Relaxed point defects in Zr4BN3 (Pm-3m)

Each is one defect in a periodic cell, named by the atoms that it adds and removes. Nearby atoms may have rearranged, and its site needn't be the most stable one. Unless it was free, the lattice is the bulk crystal's, which may come from another functional.

O in place of one N atom (B8N23OZr32), relaxed in r2SCAN:
64
Lattice="9.3137 0 0 0 9.3137 0 0 0 9.3137" pbc="T T T"
O 2.328 0 0
Zr 4.764 0 0
N 6.985 0 0
Zr 9.207 0 0
N 0.011 2.318 0
N 4.646 2.318 0
Zr 6.985 2.347 0
Zr 2.328 2.387 0
N 2.328 4.657 0
Zr 4.678 4.657 0
N 6.985 4.657 0
Zr 9.292 4.657 0
Zr 2.328 6.927 0
N 0.011 6.995 0
N 4.646 6.995 0
Zr 6.985 6.967 0
N 0.011 0 2.318
N 4.646 0 2.318
Zr 6.985 0 2.347
Zr 0.003 2.325 2.325
B 2.328 2.324 2.324
Zr 4.654 2.325 2.325
B 6.985 2.33 2.33
N 0.002 4.657 2.329
Zr 2.328 4.657 2.345
N 4.655 4.657 2.329
Zr 6.985 4.657 2.337
Zr 0.003 6.989 2.325
B 2.328 6.99 2.324
Zr 4.654 6.989 2.325
B 6.985 6.984 2.33
Zr 2.328 0 2.387
N 2.328 0 4.657
Zr 4.678 0 4.657
N 6.985 0 4.657
Zr 9.292 0 4.657
N 0.002 2.329 4.657
Zr 2.328 2.345 4.657
N 4.655 2.329 4.657
Zr 6.985 2.337 4.657
N 2.328 4.657 4.657
Zr 4.67 4.657 4.657
N 6.985 4.657 4.657
Zr 9.3 4.657 4.657
N 0.002 6.985 4.657
Zr 2.328 6.969 4.657
N 4.655 6.985 4.657
Zr 6.985 6.977 4.657
Zr 2.328 0 6.927
N 0.011 0 6.995
N 4.646 0 6.995
Zr 6.985 0 6.967
Zr 0.003 2.325 6.989
B 2.328 2.324 6.99
Zr 4.654 2.325 6.989
B 6.985 2.33 6.984
N 0.002 4.657 6.985
Zr 2.328 4.657 6.969
N 4.655 4.657 6.985
Zr 6.985 4.657 6.977
Zr 0.003 6.989 6.989
B 2.328 6.99 6.99
Zr 4.654 6.989 6.989
B 6.985 6.984 6.984

One Zr vacancy (B8N24Zr31), relaxed in r2SCAN:
63
Lattice="9.3137 0 0 0 9.3137 0 0 0 9.3137" pbc="T T T"
N 2.459 0 0
Zr 4.657 0 0
N 6.855 0 0
Zr 2.28 2.28 0
N 4.657 2.335 0
Zr 7.034 2.28 0
N 0 2.459 0
Zr 0 4.657 0
N 2.335 4.657 0
Zr 4.657 4.657 0
N 6.979 4.657 0
N 0 6.855 0
Zr 2.28 7.034 0
N 4.657 6.979 0
Zr 7.034 7.034 0
Zr 2.28 0 2.28
N 4.657 0 2.335
Zr 7.034 0 2.28
Zr 0 2.28 2.28
B 2.319 2.319 2.319
Zr 4.657 2.314 2.314
B 6.994 2.319 2.319
N 0 4.657 2.335
Zr 2.314 4.657 2.314
N 4.657 4.657 2.327
Zr 6.999 4.657 2.314
Zr 0 7.034 2.28
B 2.319 6.994 2.319
Zr 4.657 6.999 2.314
B 6.994 6.994 2.319
N 0 0 2.459
Zr 0 0 4.657
N 2.335 0 4.657
Zr 4.657 0 4.657
N 6.979 0 4.657
N 0 2.335 4.657
Zr 2.314 2.314 4.657
N 4.657 2.327 4.657
Zr 6.999 2.314 4.657
Zr 0 4.657 4.657
N 2.327 4.657 4.657
Zr 4.657 4.657 4.657
N 6.986 4.657 4.657
N 0 6.979 4.657
Zr 2.314 6.999 4.657
N 4.657 6.986 4.657
Zr 6.999 6.999 4.657
N 0 0 6.855
Zr 2.28 0 7.034
N 4.657 0 6.979
Zr 7.034 0 7.034
Zr 0 2.28 7.034
B 2.319 2.319 6.994
Zr 4.657 2.314 6.999
B 6.994 2.319 6.994
N 0 4.657 6.979
Zr 2.314 4.657 6.999
N 4.657 4.657 6.986
Zr 6.999 4.657 6.999
Zr 0 7.034 7.034
B 2.319 6.994 6.994
Zr 4.657 6.999 6.999
B 6.994 6.994 6.994
